Relaxed surfaces of Sm2NiMnO6 (P21/c)

Miller indices refer to the conventional cell with roughly a = 5.4 Å, b = 5.6 Å, c = 9.3 Å, beta = 124.8°. A slab's termination, or an adsorbate's site, needn't be the most stable one. Unless it was free, the lattice is the bulk crystal's, which may come from another functional.

A (110) slab (6 Mn, 6 Ni, 36 O and 12 Sm atoms, net moment 30 μB), relaxed in r2SCAN+U with the first 23 atoms held:
60
Lattice="7.6832 0 0 3.6836 8.5158 0 0 0 26.2618" pbc="T T F"
O 4.405 1.173 11.16
O 1.985 4.58 11.22
O 8.235 6.82 11.672
Sm 2.419 2.425 12.077
Sm 6.154 2.384 12.18
O 3.736 6.628 12.34
O 5.812 8.315 12.308
O 4.406 3.869 12.683
Mn 3.967 8.463 12.782
Ni 7.809 8.463 12.782
O 7.528 4.541 12.881
O 8.197 1.782 13.225
O 6.122 0.094 13.256
Sm 5.78 6.026 13.384
Sm 9.515 5.985 13.487
O 3.698 1.589 13.892
O 2.265 3.83 14.344
O 7.528 7.237 14.404
Mn 4.118 3.343 14.497
Ni 7.96 3.343 14.497
O 5.972 2.855 14.65
O 4.392 7.964 14.59
O 4.538 5.096 15.102
O 8.029 3.121 7.844
Sm 6.265 4.116 8.709
O 5.854 1.506 8.843
Sm 2.057 4.14 8.885
O 7.377 8.355 8.936
Mn 4.027 1.595 9.344
Ni 7.795 1.781 9.308
O 8.092 5.631 9.279
O 3.584 6.346 9.321
O 4.203 3.527 9.502
O 2.115 1.855 9.714
Sm 9.422 7.709 9.891
Sm 5.479 7.735 10.107
O 7.388 3.339 10.493
O 7.56 0.434 10.843
O 5.962 5.564 10.843
Ni 3.97 5.115 10.988
Mn 7.808 5.103 11.094
Sm 6.389 0.626 15.635
O 7.78 4.956 15.723
Sm 2.327 0.611 15.831
O 9.783 6.618 15.818
O 8.302 2.224 16.023
Mn 7.883 6.766 16.106
O 3.867 2.789 16.262
Ni 4.13 6.684 16.39
O 4.428 0.007 16.712
O 6.16 6.789 16.65
Sm 2.155 4.219 16.902
Sm 5.914 4.226 16.967
O 0.32 0.053 17.193
O 6.127 1.976 17.676
O 3.997 5.257 17.725
Ni 4.208 1.608 17.804
Mn 8.056 1.89 17.812
O 2.257 1.802 17.989
O 8.011 3.666 18.211

A (11-2) slab (6 Mn, 6 Ni, 36 O and 12 Sm atoms, net moment 30 μB), relaxed in r2SCAN+U with the first 24 atoms held:
60
Lattice="7.6832 0 0 -3.7098 8.5281 0 0 0 25.6861" pbc="T T F"
O 3.554 1.146 11.106
O -1.859 4.663 11.155
Ni 0.138 5.131 11.318
Mn 3.98 5.131 11.318
O 0.432 0.588 11.529
O 2.135 5.6 11.481
O 0.565 3.262 11.98
Sm 2.419 7.771 12.331
Sm -1.529 7.829 12.425
O 5.975 1.901 12.548
O 3.749 3.685 12.531
O 4.405 6.289 12.793
Mn 0.145 1.734 13.03
Ni 3.987 1.734 13.03
O -0.142 5.708 13.268
O 1.998 1.568 13.513
O 0.514 8.311 13.53
Sm 5.793 4.167 13.636
Sm 1.844 4.226 13.73
O 7.408 0.206 14.081
O -0.142 2.88 14.531
O 2.128 6.397 14.58
Mn 0.283 6.865 14.743
Ni 4.125 6.865 14.743
O 1.88 3.52 7.741
Mn 0.003 3.429 7.929
O 5.82 3.928 7.943
Ni 3.845 3.344 7.955
O 0.321 7.218 8.185
O 4.147 1.591 8.638
O -0.187 1.878 9.032
Sm -1.521 6.072 8.998
Sm 1.992 6.047 9.134
O 1.962 0.057 9.21
O 0.289 4.63 9.437
Mn 0.108 8.521 9.526
Ni 0.037 0.026 9.663
O 3.56 4.018 9.819
O 4.146 6.58 9.982
O 2.02 8.336 10.033
Sm 1.863 2.356 10.122
Sm 5.576 2.424 10.257
O -0.233 6.996 10.719
O 4.468 2.336 14.914
O -1.547 7.308 14.976
O 4.483 5.012 15.342
Sm 2.498 1.037 15.814
Sm 6.179 1.027 16.028
O 2.233 3.615 16.019
O 0.108 5.335 16.075
O 0.715 7.868 16.269
Ni 0.294 3.427 16.353
Mn 4.21 3.403 16.539
O 3.887 7.439 16.693
O 0.535 1.697 16.853
O 6.105 3.455 16.868
Sm 2.294 5.903 16.863
Sm -1.973 5.898 16.999
O 4.022 1.839 17.331
O 3.973 4.721 17.863
